Relaxed point defects in AlSiNC (P3m1)

Each is one defect in a periodic cell, named by the atoms that it adds and removes. Nearby atoms may have rearranged, and its site needn't be the most stable one. Unless it was free, the lattice is the bulk crystal's, which may come from another functional.

One N vacancy (Al16C16N15Si16, charge -3), loosely relaxed in r2SCAN:
63
Lattice="7.7927 -2.6995 5.0559 7.7927 -2.6995 -5.0559 1.5585 8.0984 5.0559" pbc="T T T"
Si 7.436 -1.235 -2.484
N 11.312 -2.454 -1.764
N 6.072 0.065 -1.839
N 9.753 0.228 -1.769
Al 7.866 -2.64 0.027
Al 10.972 -2.654 0.111
Al 6.216 0.005 0.146
Al 9.424 0.029 0.11
Al 12.486 0.006 0.146
Al 7.784 2.652 0.118
Al 10.908 2.691 0.15
Al 9.349 5.388 0.119
Al 14.023 -2.717 0.175
Al 3.104 0.004 0.236
Al 4.672 2.7 0.173
C 7.76 4.455 0.624
C 7.825 -0.858 0.722
C 12.467 -3.613 0.791
C 15.555 -3.639 0.839
C 4.68 -0.897 0.789
C 10.936 -0.885 0.816
C 3.125 1.805 0.795
C 6.226 1.791 0.77
C 9.348 1.805 0.785
Si 8.065 4.53 2.36
Si 12.363 -3.602 2.538
Si 7.799 -0.902 2.476
Si 10.896 -0.903 2.546
Si 14.009 -0.929 2.506
Si 4.704 -0.805 2.533
Si 9.322 1.719 2.529
Si 6.286 1.818 2.518
Si 12.448 1.784 2.509
Si 10.497 4.328 2.517
Si 1.638 4.478 2.518
Si 4.702 4.562 2.521
Si 3.221 1.862 2.565
N 7.786 -2.698 3.148
N 10.842 -2.65 3.218
N 6.308 -0.054 3.197
N 9.34 -0.061 3.227
N 12.482 -0.002 3.205
N 15.57 -0.022 3.161
N 7.794 2.483 3.217
N 10.908 2.522 3.209
N 14.01 2.69 3.177
N 4.802 2.782 3.198
N 3.077 5.489 3.179
N 5.943 5.563 3.257
Al 7.799 2.681 5.176
Al 10.908 2.685 5.196
Al 14.003 2.701 5.2
Al 6.204 5.429 5.174
Al 9.334 -0.027 5.313
C 7.822 4.526 5.715
C 6.241 1.792 5.814
C 9.348 1.801 5.823
C 12.457 1.8 5.826
C 4.677 4.496 5.821
C 10.948 4.515 5.766
C 3.101 7.18 5.843
Si 7.779 4.502 7.496
Si 10.899 4.517 7.525

One N vacancy (Al16C16N15Si16, charge +1), relaxed in r2SCAN:
63
Lattice="7.7927 -2.6995 5.0559 7.7927 -2.6995 -5.0559 1.5585 8.0984 5.0559" pbc="T T T"
Al 7.798 -2.698 -4.883
Si 7.798 -0.757 -2.524
N 10.978 -2.724 -1.856
N 6.222 0.06 -1.854
N 9.364 0.07 -1.856
Al 6.229 0.013 0.148
Al 12.466 -0.002 0.15
Al 7.797 -2.698 0.179
Al 10.929 -2.698 0.152
Al 14.015 -2.702 0.164
Al 3.128 0.015 0.16
Al 9.363 0.014 0.152
Al 4.679 2.701 0.157
Al 7.801 2.689 0.162
Al 10.903 2.689 0.165
C 4.679 -0.905 0.747
C 7.796 -0.89 0.735
C 12.473 -3.603 0.771
C 10.908 -0.902 0.752
C 3.12 1.801 0.763
C 6.234 1.804 0.76
C 9.351 1.804 0.771
C 7.792 4.498 0.802
Si 12.465 -3.6 2.508
Si 4.713 -0.913 2.492
Si 7.804 -0.9 2.492
Si 10.908 -0.902 2.493
Si 14.01 -0.874 2.499
Si 3.124 1.804 2.503
Si 6.22 1.773 2.502
Si 9.35 1.796 2.508
Si 12.483 1.771 2.499
Si 7.669 4.427 2.534
Si 11.037 4.431 2.533
Si 4.646 4.499 2.502
N 7.804 -2.694 3.199
N 10.906 -2.697 3.194
N 6.247 -0.021 3.193
N 9.352 -0.006 3.194
N 12.472 0.001 3.195
N 15.59 0.025 3.194
N 4.658 2.689 3.194
N 7.746 2.657 3.203
N 10.956 2.658 3.201
N 14.052 2.689 3.194
N 3.107 5.42 3.192
N 6.174 5.379 3.202
Al 9.37 0.001 5.215
Al 7.786 2.688 5.204
Al 10.919 2.688 5.204
Al 14.023 2.711 5.218
Al 6.222 5.397 5.204
C 6.232 1.798 5.813
C 9.349 1.803 5.803
C 12.473 1.796 5.816
C 4.674 4.496 5.813
C 7.789 4.496 5.791
C 10.921 4.496 5.791
C 7.797 -0.892 5.853
C 3.127 7.197 5.854
Si 9.36 1.838 7.548
Si 7.799 4.502 7.548
Si 10.916 4.509 7.548

One N vacancy (Al16C16N15Si16, charge -1), loosely relaxed in r2SCAN:
63
Lattice="7.7927 -2.6995 5.0559 7.7927 -2.6995 -5.0559 1.5585 8.0984 5.0559" pbc="T T T"
Si 4.67 -0.913 -2.536
Si 8.004 -0.92 -2.502
N 9.478 0.137 -1.851
N 11.083 -2.662 -1.85
N 6.213 0.018 -1.839
Al 10.936 -2.694 0.145
Al 6.225 -0.003 0.131
Al 9.37 0.017 0.143
Al 14.03 -2.728 0.188
Al 3.12 0.015 0.162
Al 12.471 0.001 0.16
Al 4.683 2.704 0.158
Al 7.782 2.693 0.172
Al 10.887 2.714 0.185
Al 9.333 5.388 0.187
C 7.795 -0.925 0.69
C 12.466 -3.613 0.776
C 4.674 -0.907 0.75
C 10.91 -0.901 0.757
C 3.13 1.807 0.766
C 6.226 1.785 0.76
C 9.341 1.801 0.775
C 7.772 4.483 0.784
Si 4.721 -0.902 2.498
Si 7.791 -0.935 2.46
Si 10.901 -0.909 2.498
Si 14.02 -0.931 2.51
Si 3.189 1.841 2.51
Si 6.262 1.772 2.502
Si 9.336 1.794 2.519
Si 12.444 1.813 2.51
Si 4.671 4.538 2.504
Si 7.815 4.49 2.573
Si 10.993 4.675 2.558
N 10.875 -2.684 3.187
N 6.265 -0.072 3.188
N 9.351 -0.035 3.185
N 12.459 -0.002 3.196
N 15.576 -0.007 3.201
N 7.754 2.53 3.216
N 4.708 2.715 3.203
N 10.918 2.681 3.214
N 14.021 2.695 3.201
N 3.072 5.464 3.185
N 6.067 5.454 3.217
Al 9.277 5.355 5.087
Al 9.368 -0.003 5.216
Al 7.774 2.671 5.199
Al 10.905 2.693 5.187
Al 14.02 2.69 5.23
Al 6.199 5.398 5.195
C 10.891 4.513 5.746
C 6.222 1.779 5.82
C 9.345 1.804 5.805
C 12.453 1.8 5.817
C 4.652 4.498 5.821
C 7.751 4.476 5.815
C 7.813 -0.901 5.858
C 3.124 7.214 5.861
Si 10.878 4.519 7.516
Si 9.374 1.844 7.552
Si 7.764 4.48 7.558
N 9.34 5.396 8.242

One N vacancy (Al16C16N15Si16, charge -4, atomic moments summing to 0.5 μB), loosely relaxed in r2SCAN:
63
Lattice="7.7927 -2.6995 5.0559 7.7927 -2.6995 -5.0559 1.5585 8.0984 5.0559" pbc="T T T"
Si 7.412 -1.305 -2.44
N 6.007 0.065 -1.838
N 9.804 0.25 -1.773
N 11.377 -2.402 -1.748
Al 7.869 -2.618 -0.023
Al 10.968 -2.654 0.104
Al 6.216 0.001 0.14
Al 9.427 0.017 0.089
Al 12.488 0.003 0.141
Al 7.79 2.628 0.089
Al 10.906 2.689 0.129
Al 9.35 5.367 0.115
Al 14.026 -2.736 0.191
Al 3.108 0.007 0.242
Al 4.678 2.707 0.173
C 7.774 4.419 0.607
C 7.828 -0.852 0.73
C 12.459 -3.616 0.795
C 4.688 -0.89 0.809
C 10.939 -0.885 0.818
C 3.132 1.814 0.795
C 6.227 1.788 0.771
C 9.353 1.786 0.765
C 15.546 -3.671 0.872
Si 8.171 4.346 2.342
Si 12.326 -3.584 2.547
Si 7.81 -0.886 2.482
Si 10.88 -0.897 2.549
Si 13.992 -0.949 2.502
Si 4.721 -0.783 2.547
Si 6.285 1.831 2.519
Si 9.35 1.754 2.512
Si 12.458 1.768 2.511
Si 10.51 4.275 2.511
Si 1.634 4.477 2.512
Si 4.686 4.601 2.531
Si 3.244 1.883 2.565
N 7.771 -2.684 3.143
N 10.81 -2.617 3.218
N 6.331 -0.032 3.209
N 9.336 -0.05 3.234
N 12.492 -0.003 3.206
N 15.555 -0.047 3.151
N 7.803 2.534 3.2
N 10.923 2.459 3.213
N 14.024 2.691 3.186
N 4.823 2.808 3.194
N 3.037 5.503 3.168
N 5.803 5.662 3.308
Al 7.797 2.695 5.186
Al 10.909 2.688 5.193
Al 14.021 2.69 5.226
Al 6.189 5.447 5.167
Al 9.319 -0.04 5.331
C 7.82 4.541 5.708
C 6.243 1.783 5.805
C 9.342 1.798 5.813
C 12.455 1.805 5.834
C 4.679 4.49 5.826
C 10.936 4.522 5.767
C 3.115 7.171 5.816
Si 7.776 4.514 7.492
Si 10.883 4.533 7.529

One N vacancy (Al16C16N15Si16, charge -2, atomic moments summing to 0.5 μB), loosely relaxed in r2SCAN:
63
Lattice="7.7927 -2.6995 5.0559 7.7927 -2.6995 -5.0559 1.5585 8.0984 5.0559" pbc="T T T"
Si 9.44 -3.143 -2.618
Si 8.221 -1.113 -2.542
N 11.114 -2.626 -1.859
N 9.557 0.127 -1.853
N 5.869 0.187 -1.78
Al 10.931 -2.697 0.137
Al 3.146 0.004 0.124
Al 6.187 0.017 0.102
Al 9.37 0.016 0.138
Al 4.701 2.715 0.147
Al 14.047 -2.726 0.216
Al 12.473 -0.003 0.168
Al 7.79 2.691 0.183
Al 10.907 2.71 0.182
Al 9.332 5.381 0.165
C 7.776 -0.902 0.686
C 3.145 1.806 0.743
C 12.464 -3.608 0.773
C 4.673 -0.916 0.776
C 10.906 -0.906 0.765
C 6.233 1.793 0.786
C 9.351 1.803 0.772
C 7.781 4.487 0.804
Si 12.443 -3.545 2.526
Si 4.72 -0.909 2.515
Si 7.781 -0.922 2.458
Si 10.874 -0.915 2.506
Si 13.934 -0.944 2.525
Si 6.287 1.788 2.522
Si 9.382 1.774 2.527
Si 12.386 1.762 2.52
Si 3.237 1.869 2.497
Si 4.693 4.546 2.516
Si 7.824 4.519 2.588
N 10.807 -2.699 3.166
N 6.276 -0.054 3.202
N 9.314 -0.073 3.179
N 12.459 0.018 3.191
N 15.574 -0.009 3.215
N 7.78 2.575 3.229
N 4.739 2.729 3.207
N 14.02 2.69 3.213
N 6.125 5.443 3.226
N 3.091 5.456 3.183
N 10.892 2.387 3.256
Al 9.277 5.382 5.105
Al 9.365 0.001 5.204
Al 7.779 2.668 5.217
Al 10.895 2.66 5.16
Al 14.023 2.695 5.239
Al 6.203 5.396 5.214
C 10.88 4.499 5.719
C 6.223 1.782 5.828
C 9.339 1.794 5.827
C 12.458 1.805 5.835
C 4.659 4.491 5.823
C 7.757 4.476 5.816
C 3.141 7.213 5.8
C 7.828 -0.917 5.853
Si 10.87 4.505 7.499
Si 9.37 1.823 7.567
Si 7.755 4.473 7.564
N 9.319 5.383 8.22

One C vacancy (Al16C15N16Si16, charge -4), loosely relaxed in r2SCAN:
63
Lattice="7.7927 -2.6995 5.0559 7.7927 -2.6995 -5.0559 1.5585 8.0984 5.0559" pbc="T T T"
Al 7.819 -2.584 -4.939
Si 7.292 -0.495 -2.241
N 10.961 -2.708 -1.862
N 9.865 0.164 -1.756
N 5.634 0.348 -1.813
Al 10.925 -2.705 0.128
Al 3.141 0.001 0.146
Al 6.333 -0.018 0.101
Al 9.375 0.012 0.091
Al 12.48 -0.006 0.107
Al 4.678 2.696 0.142
Al 7.8 2.749 0.12
Al 10.955 2.758 0.091
Al 14.186 -2.789 0.222
C 12.504 -3.6 0.741
C 4.718 -0.888 0.747
C 10.935 -0.906 0.749
C 3.085 1.801 0.741
C 6.256 1.805 0.744
C 9.376 1.848 0.72
C 7.838 4.58 0.763
C 7.867 -0.946 0.864
Si 0.943 3.895 2.402
Si 12.369 -3.5 2.492
Si 4.682 -0.891 2.5
Si 10.907 -0.866 2.483
Si 13.914 -0.835 2.502
Si 6.282 1.785 2.492
Si 9.371 1.812 2.469
Si 12.456 1.819 2.5
Si 3.202 1.878 2.51
Si 7.906 4.534 2.531
Si 4.738 4.586 2.546
Si 7.81 -0.945 2.607
Si 10.876 4.44 2.554
N 10.798 -2.61 3.179
N 6.229 -0.026 3.191
N 9.415 0.048 3.158
N 12.406 0.119 3.175
N 15.386 0.111 3.216
N 7.79 2.608 3.167
N 10.971 2.627 3.194
N 4.824 2.679 3.174
N 14.013 2.739 3.196
N 6.334 5.414 3.2
N 9.408 4.833 3.341
N 3.525 5.627 3.281
Al 9.268 -0.11 5.111
Al 7.78 2.69 5.168
Al 14.023 2.701 5.213
Al 6.271 5.41 5.196
Al 9.384 5.36 5.189
Al 10.864 2.617 5.287
C 9.255 1.674 5.815
C 6.236 1.769 5.786
C 12.482 1.781 5.846
C 10.941 4.441 5.821
C 4.702 4.507 5.806
C 7.802 4.48 5.819
C 3.111 7.274 5.853
Si 7.782 4.464 7.562
Si 10.951 4.458 7.575
N 9.34 5.289 8.251

One C vacancy (Al16C15N16Si16, charge +2), loosely relaxed in r2SCAN:
63
Lattice="7.7927 -2.6995 5.0559 7.7927 -2.6995 -5.0559 1.5585 8.0984 5.0559" pbc="T T T"
Si 7.796 -0.895 -2.565
Si 4.678 -0.911 -2.53
N 7.794 -2.688 -1.876
N 6.243 -0.003 -1.877
N 9.346 0.001 -1.877
N 10.916 -2.703 -1.848
Al 13.942 -2.646 0.125
Al 9.354 5.303 0.126
Al 7.802 -2.684 0.168
Al 10.917 -2.706 0.162
Al 3.14 -0.013 0.151
Al 6.251 0.005 0.167
Al 9.351 0.003 0.166
Al 12.465 -0.002 0.16
Al 4.659 2.697 0.162
Al 7.79 2.714 0.161
Al 10.906 2.702 0.158
C 12.5 -3.621 0.772
C 4.689 -0.894 0.767
C 7.8 -0.893 0.76
C 10.912 -0.907 0.758
C 3.079 1.777 0.774
C 6.224 1.815 0.76
C 9.345 1.81 0.757
C 7.788 4.542 0.772
Si 4.672 -0.915 2.505
Si 7.796 -0.894 2.49
Si 10.922 -0.914 2.498
Si 14.03 -0.894 2.531
Si 3.119 1.789 2.528
Si 6.237 1.822 2.501
Si 9.343 1.82 2.497
Si 12.462 1.799 2.507
Si 4.669 4.495 2.508
Si 7.783 4.513 2.525
Si 10.917 4.504 2.53
N 7.796 -2.661 3.223
N 10.921 -2.71 3.198
N 6.265 -0.01 3.222
N 9.326 -0.013 3.22
N 12.465 -0.008 3.2
N 15.58 0.01 3.207
N 4.672 2.688 3.203
N 7.79 2.721 3.199
N 10.898 2.705 3.199
N 14.018 2.696 3.203
N 3.106 5.401 3.201
N 6.237 5.404 3.205
Al 9.433 0.049 5.179
Al 7.79 2.728 5.208
Al 10.897 2.689 5.216
Al 13.999 2.685 5.205
Al 6.242 5.406 5.222
C 6.262 1.791 5.832
C 9.311 1.781 5.829
C 12.45 1.791 5.822
C 4.68 4.504 5.816
C 7.802 4.511 5.823
C 10.915 4.485 5.816
C 3.122 7.231 5.831
Si 9.34 1.809 7.584
Si 7.777 4.505 7.561
Si 10.924 4.491 7.558

One C vacancy (Al16C15N16Si16, charge -2), loosely relaxed in r2SCAN:
63
Lattice="7.7927 -2.6995 5.0559 7.7927 -2.6995 -5.0559 1.5585 8.0984 5.0559" pbc="T T T"
Al 7.804 -2.569 -4.917
Si 7.354 -0.517 -2.707
N 10.947 -2.706 -1.833
N 5.882 0.201 -1.777
N 9.829 0.213 -1.725
Al 14.056 -2.744 0.036
Al 9.431 0.044 0.114
Al 12.481 -0.016 0.137
Al 10.954 2.756 0.117
Al 10.924 -2.708 0.154
Al 3.113 0.011 0.177
Al 6.206 0.028 0.162
Al 4.65 2.716 0.177
Al 7.812 2.747 0.15
C 7.815 -0.904 0.647
C 6.238 1.832 0.749
C 12.516 -3.604 0.786
C 4.667 -0.902 0.773
C 10.939 -0.915 0.774
C 3.063 1.81 0.775
C 9.376 1.85 0.758
C 7.833 4.576 0.759
Si 7.801 -0.939 2.417
Si 4.639 -0.908 2.515
Si 10.914 -0.893 2.504
Si 6.261 1.823 2.491
Si 9.357 1.811 2.497
Si 12.457 1.794 2.521
Si 3.168 1.89 2.546
Si 7.897 4.526 2.531
Si 12.422 -3.563 2.552
Si 13.954 -0.862 2.557
Si 10.863 4.439 2.566
Si 4.719 4.591 2.567
N 6.244 -0.037 3.137
N 9.341 -0.022 3.132
N 10.885 -2.619 3.207
N 15.463 0.047 3.221
N 12.424 0.059 3.206
N 7.765 2.616 3.179
N 10.964 2.611 3.213
N 4.801 2.684 3.204
N 14.007 2.717 3.217
N 6.342 5.42 3.215
N 3.512 5.635 3.306
N 9.39 4.842 3.354
Al 9.277 -0.088 5.103
Al 7.776 2.704 5.172
Al 14.015 2.694 5.231
Al 9.381 5.321 5.181
Al 6.264 5.4 5.217
Al 10.882 2.646 5.282
C 6.253 1.733 5.836
C 9.278 1.704 5.769
C 4.704 4.489 5.828
C 7.799 4.48 5.847
C 10.946 4.463 5.849
C 12.473 1.794 5.871
C 3.091 7.275 5.864
Si 8.805 1.294 7.43
Si 7.793 4.47 7.582
Si 10.99 4.469 7.596
N 9.358 5.395 8.221

One C vacancy (Al16C15N16Si16, charge -3, atomic moments summing to 0.4 μB), loosely relaxed in r2SCAN:
63
Lattice="7.7927 -2.6995 5.0559 7.7927 -2.6995 -5.0559 1.5585 8.0984 5.0559" pbc="T T T"
Al 7.81 -2.554 -4.932
Si 7.368 -0.527 -2.475
N 10.948 -2.705 -1.842
N 5.792 0.24 -1.768
N 9.881 0.233 -1.736
Al 14.149 -2.781 0.139
Al 10.928 -2.708 0.144
Al 9.417 0.037 0.097
Al 12.481 -0.013 0.125
Al 7.806 2.753 0.14
Al 10.951 2.761 0.108
Al 3.116 0.008 0.168
Al 6.218 0.025 0.153
Al 4.656 2.713 0.161
C 7.819 -0.909 0.697
C 9.373 1.851 0.742
C 12.513 -3.599 0.766
C 4.672 -0.9 0.774
C 10.934 -0.913 0.763
C 3.066 1.811 0.76
C 6.241 1.831 0.752
C 7.837 4.582 0.758
Si 0.993 3.969 2.391
Si 12.406 -3.543 2.525
Si 4.653 -0.9 2.521
Si 7.796 -0.937 2.468
Si 10.913 -0.883 2.493
Si 13.951 -0.871 2.528
Si 6.268 1.804 2.498
Si 9.362 1.809 2.485
Si 12.458 1.797 2.512
Si 3.187 1.898 2.528
Si 7.901 4.521 2.527
Si 10.867 4.436 2.559
Si 4.723 4.59 2.56
N 9.366 0 3.128
N 10.854 -2.614 3.195
N 6.238 -0.035 3.158
N 12.422 0.073 3.192
N 15.444 0.074 3.219
N 7.773 2.607 3.173
N 10.968 2.609 3.205
N 4.816 2.685 3.191
N 14.01 2.722 3.21
N 6.341 5.419 3.209
N 3.519 5.639 3.298
N 9.394 4.815 3.352
Al 9.251 -0.108 5.102
Al 7.772 2.694 5.17
Al 14.019 2.7 5.226
Al 9.379 5.331 5.178
Al 6.261 5.402 5.211
Al 10.87 2.634 5.284
C 6.239 1.75 5.809
C 9.265 1.688 5.784
C 4.696 4.497 5.819
C 7.796 4.479 5.833
C 10.942 4.457 5.835
C 12.474 1.793 5.862
C 3.09 7.278 5.859
Si 7.791 4.467 7.571
Si 10.976 4.468 7.585
N 9.354 5.358 8.219

One C vacancy (Al16C15N16Si16, charge +1, atomic moments summing to 0.5 μB), loosely relaxed in r2SCAN:
63
Lattice="7.7927 -2.6995 5.0559 7.7927 -2.6995 -5.0559 1.5585 8.0984 5.0559" pbc="T T T"
Al 7.795 -2.645 -4.942
Si 4.69 -0.898 -2.53
Si 7.797 -0.896 -2.51
N 10.913 -2.703 -1.851
N 6.217 0.015 -1.829
N 9.372 0.015 -1.831
Al 14.073 -2.721 0.113
Al 7.807 -2.696 0.183
Al 10.942 -2.714 0.161
Al 3.123 -0.002 0.153
Al 6.242 0.015 0.183
Al 9.356 0.006 0.18
Al 12.48 -0.019 0.159
Al 4.635 2.7 0.159
Al 7.794 2.738 0.161
Al 10.897 2.722 0.159
C 12.538 -3.609 0.772
C 4.675 -0.892 0.76
C 7.797 -0.895 0.77
C 10.918 -0.912 0.752
C 3.044 1.794 0.771
C 6.218 1.834 0.752
C 9.343 1.817 0.753
C 7.817 4.567 0.772
Si 4.668 -0.9 2.5
Si 7.793 -0.897 2.511
Si 10.92 -0.903 2.491
Si 14.029 -0.907 2.53
Si 3.105 1.8 2.527
Si 6.226 1.818 2.495
Si 9.352 1.813 2.491
Si 12.465 1.801 2.504
Si 1.551 4.493 2.527
Si 4.673 4.499 2.51
Si 7.799 4.514 2.526
Si 10.904 4.509 2.53
N 10.914 -2.705 3.194
N 6.226 0.011 3.184
N 9.359 0.007 3.182
N 12.465 -0.003 3.195
N 15.581 0.007 3.205
N 4.674 2.695 3.198
N 7.789 2.71 3.194
N 10.904 2.703 3.195
N 14.022 2.698 3.201
N 3.112 5.403 3.198
N 6.238 5.404 3.205
N 9.353 5.379 3.227
Al 9.297 -0.029 5.168
Al 7.791 2.709 5.209
Al 10.888 2.667 5.215
Al 14.012 2.693 5.212
Al 6.24 5.404 5.218
C 9.307 1.743 5.827
C 6.269 1.754 5.83
C 12.458 1.796 5.823
C 4.673 4.5 5.811
C 7.797 4.498 5.816
C 10.93 4.471 5.807
C 3.093 7.256 5.829
Si 7.787 4.495 7.556
Si 10.918 4.485 7.551
N 9.354 5.391 8.241

One Al vacancy (Al15C16N16Si16, charge -3), loosely relaxed in r2SCAN:
63
Lattice="7.7927 -2.6995 5.0559 7.7927 -2.6995 -5.0559 1.5585 8.0984 5.0559" pbc="T T T"
Si 7.789 -0.937 -2.604
N 10.958 -2.63 -1.831
N 6.163 0.009 -1.834
N 9.436 0.004 -1.832
Al 10.911 -2.693 0.162
Al 14.051 -2.744 0.18
Al 3.073 0.004 0.182
Al 6.232 0.001 0.156
Al 9.359 -0.005 0.161
Al 12.472 0.001 0.164
Al 4.7 2.711 0.172
Al 7.82 2.729 0.176
Al 10.884 2.74 0.181
C 7.784 4.492 0.749
C 12.454 -3.59 0.78
C 4.674 -0.887 0.759
C 7.793 -0.893 0.754
C 10.915 -0.898 0.781
C 3.145 1.814 0.776
C 6.252 1.794 0.762
C 9.354 1.779 0.78
Si 7.85 4.53 2.421
Si 12.436 -3.581 2.526
Si 7.779 -0.971 2.514
Si 4.653 -0.876 2.504
Si 10.907 -0.904 2.523
Si 14.035 -0.927 2.5
Si 3.152 1.817 2.521
Si 6.276 1.795 2.506
Si 9.353 1.758 2.525
Si 12.451 1.818 2.5
Si 1.569 4.466 2.504
Si 4.694 4.535 2.506
Si 10.876 4.512 2.451
N 10.882 -2.671 3.204
N 6.227 -0.02 3.201
N 9.364 -0.041 3.203
N 12.482 0.006 3.208
N 15.592 -0.038 3.194
N 7.826 2.607 3.218
N 10.883 2.629 3.222
N 4.725 2.727 3.207
N 14 2.722 3.194
N 3.097 5.399 3.202
N 6.172 5.471 3.219
N 9.346 5.393 3.252
Al 9.335 -0.042 5.237
Al 7.793 2.672 5.212
Al 10.911 2.694 5.212
Al 14.068 2.705 5.232
Al 6.213 5.411 5.212
Al 9.337 5.389 5.239
C 7.798 -0.875 5.84
C 6.222 1.786 5.809
C 9.363 1.79 5.815
C 12.474 1.815 5.817
C 4.659 4.494 5.81
C 7.757 4.477 5.806
C 10.918 4.493 5.81
C 3.14 7.188 5.839
Si 7.828 4.518 7.564
Si 10.844 4.52 7.569
N 9.332 5.386 8.093

One Al vacancy (Al15C16N16Si16, charge -1, atomic moments summing to 1.1 μB), loosely relaxed in r2SCAN:
63
Lattice="7.7927 -2.6995 5.0559 7.7927 -2.6995 -5.0559 1.5585 8.0984 5.0559" pbc="T T T"
Si 7.79 -0.941 -2.53
N 10.908 -2.672 -1.839
N 6.213 0.003 -1.838
N 9.372 -0.016 -1.837
Al 14.036 -2.758 0.152
Al 10.902 -2.702 0.165
Al 3.058 0.026 0.153
Al 6.224 0.018 0.163
Al 9.348 -0.01 0.167
Al 12.47 -0.001 0.162
Al 4.703 2.712 0.16
Al 7.85 2.734 0.153
Al 10.865 2.734 0.151
C 7.776 -0.891 0.748
C 12.455 -3.588 0.772
C 4.64 -0.874 0.757
C 10.912 -0.902 0.767
C 3.148 1.816 0.766
C 6.271 1.827 0.759
C 9.357 1.779 0.772
C 7.828 4.519 0.796
Si 12.454 -3.589 2.513
Si 7.783 -0.961 2.501
Si 4.651 -0.884 2.505
Si 10.907 -0.906 2.509
Si 14.04 -0.914 2.506
Si 3.128 1.807 2.509
Si 6.264 1.804 2.506
Si 9.352 1.776 2.513
Si 12.465 1.818 2.506
Si 1.566 4.47 2.506
Si 4.695 4.515 2.506
Si 7.829 4.52 2.526
Si 10.876 4.513 2.525
N 10.893 -2.687 3.197
N 6.22 -0.011 3.191
N 9.361 -0.025 3.199
N 12.486 0.01 3.195
N 15.605 -0.017 3.194
N 4.698 2.707 3.203
N 7.812 2.677 3.217
N 10.901 2.676 3.217
N 14.026 2.721 3.194
N 3.106 5.394 3.191
N 6.221 5.425 3.218
N 9.348 5.394 3.253
Al 9.347 -0.067 5.21
Al 7.799 2.677 5.22
Al 10.923 2.678 5.218
Al 14.086 2.727 5.209
Al 6.219 5.413 5.221
Al 9.338 5.389 5.253
C 6.239 1.768 5.813
C 9.356 1.754 5.814
C 12.511 1.813 5.816
C 4.651 4.516 5.813
C 7.76 4.478 5.801
C 10.91 4.477 5.804
C 7.792 -0.945 5.852
C 3.079 7.218 5.852
Si 7.833 4.52 7.554
Si 10.848 4.522 7.557
N 9.338 5.394 8.092

One Al vacancy (Al15C16N16Si16, charge -2, atomic moments summing to 0.6 μB), loosely relaxed in r2SCAN:
63
Lattice="7.7927 -2.6995 5.0559 7.7927 -2.6995 -5.0559 1.5585 8.0984 5.0559" pbc="T T T"
Si 7.805 -0.927 -2.57
N 10.917 -2.663 -1.832
N 6.201 0.002 -1.838
N 9.399 -0.013 -1.83
Al 14.054 -2.771 0.165
Al 10.915 -2.697 0.169
Al 3.086 0.035 0.16
Al 6.225 -0.001 0.159
Al 9.351 -0.009 0.167
Al 12.471 0.005 0.159
Al 4.703 2.715 0.168
Al 7.81 2.732 0.18
Al 10.848 2.736 0.15
C 12.459 -3.598 0.774
C 4.653 -0.889 0.765
C 7.783 -0.898 0.753
C 10.917 -0.896 0.772
C 3.149 1.824 0.774
C 6.247 1.791 0.761
C 9.343 1.778 0.776
C 7.823 4.497 0.761
Si 7.846 4.519 2.435
Si 12.439 -3.592 2.518
Si 7.786 -0.973 2.509
Si 4.659 -0.891 2.511
Si 10.91 -0.899 2.514
Si 14.043 -0.926 2.504
Si 3.136 1.811 2.517
Si 6.271 1.79 2.506
Si 9.342 1.765 2.52
Si 12.46 1.823 2.509
Si 4.694 4.535 2.503
Si 10.879 4.524 2.517
N 10.891 -2.669 3.201
N 6.22 -0.03 3.198
N 9.371 -0.03 3.204
N 12.486 0.01 3.199
N 15.594 -0.027 3.197
N 7.821 2.605 3.223
N 4.71 2.718 3.204
N 10.901 2.677 3.215
N 14.015 2.715 3.2
N 3.089 5.402 3.193
N 9.345 5.392 3.246
N 6.171 5.466 3.221
Al 9.352 -0.03 5.227
Al 7.793 2.671 5.211
Al 10.919 2.698 5.215
Al 14.089 2.694 5.238
Al 6.209 5.411 5.21
Al 9.327 5.385 5.241
C 7.826 -0.902 5.844
C 6.228 1.768 5.811
C 9.365 1.794 5.815
C 12.484 1.817 5.813
C 4.64 4.519 5.816
C 7.749 4.475 5.804
C 10.915 4.496 5.801
C 3.137 7.209 5.852
Si 9.354 1.777 7.559
Si 7.824 4.513 7.563
Si 10.848 4.527 7.555
N 9.338 5.384 8.09

One Si vacancy (Al16C16N16Si15, charge -4), loosely relaxed in r2SCAN:
63
Lattice="7.7927 -2.6995 5.0559 7.7927 -2.6995 -5.0559 1.5585 8.0984 5.0559" pbc="T T T"
N 10.816 -2.678 -1.839
N 5.919 0.157 -1.731
N 9.641 0.168 -1.73
Al 13.984 -2.687 0.022
Al 9.343 5.352 0.022
Al 10.925 -2.71 0.172
Al 3.077 0.024 0.154
Al 6.21 0.008 0.186
Al 9.365 0.006 0.195
Al 12.507 -0.003 0.162
Al 4.673 2.704 0.158
Al 7.792 2.717 0.171
Al 10.928 2.733 0.162
C 12.501 -3.599 0.803
C 4.628 -0.908 0.755
C 10.947 -0.911 0.753
C 3.094 1.815 0.8
C 6.234 1.824 0.763
C 9.361 1.835 0.752
C 7.81 4.526 0.802
C 7.783 -0.905 0.988
Si 4.571 -0.81 2.495
Si 10.978 -0.824 2.498
Si 6.169 1.829 2.508
Si 9.453 1.82 2.497
Si 12.496 1.817 2.54
Si 4.72 4.521 2.529
Si 12.502 -3.531 2.56
Si 14.012 -0.994 2.563
Si 3.056 1.876 2.557
Si 1.598 4.409 2.558
Si 7.87 4.493 2.56
Si 10.825 4.533 2.563
Si 7.747 -0.92 2.796
N 10.825 -2.675 3.206
N 15.551 -0.094 3.216
N 12.539 0.049 3.2
N 5.819 0.22 3.159
N 9.766 0.239 3.165
N 7.776 2.612 3.207
N 10.986 2.738 3.202
N 14.026 2.699 3.221
N 4.734 2.786 3.206
N 3.225 5.401 3.206
N 6.252 5.407 3.222
N 9.332 5.043 3.326
C 7.796 -0.901 4.596
Al 9.395 0.023 5.075
Al 7.793 2.65 5.211
Al 10.913 2.691 5.216
Al 14.045 2.709 5.237
Al 6.229 5.394 5.222
Al 9.346 5.373 5.244
C 12.48 1.804 5.829
C 4.676 4.498 5.843
C 7.763 4.459 5.811
C 10.932 4.484 5.818
C 6.254 1.747 5.859
C 9.352 1.77 5.856
C 3.084 7.241 5.859
Si 7.822 4.358 7.551
Si 10.9 4.424 7.564
N 9.335 4.924 8.218
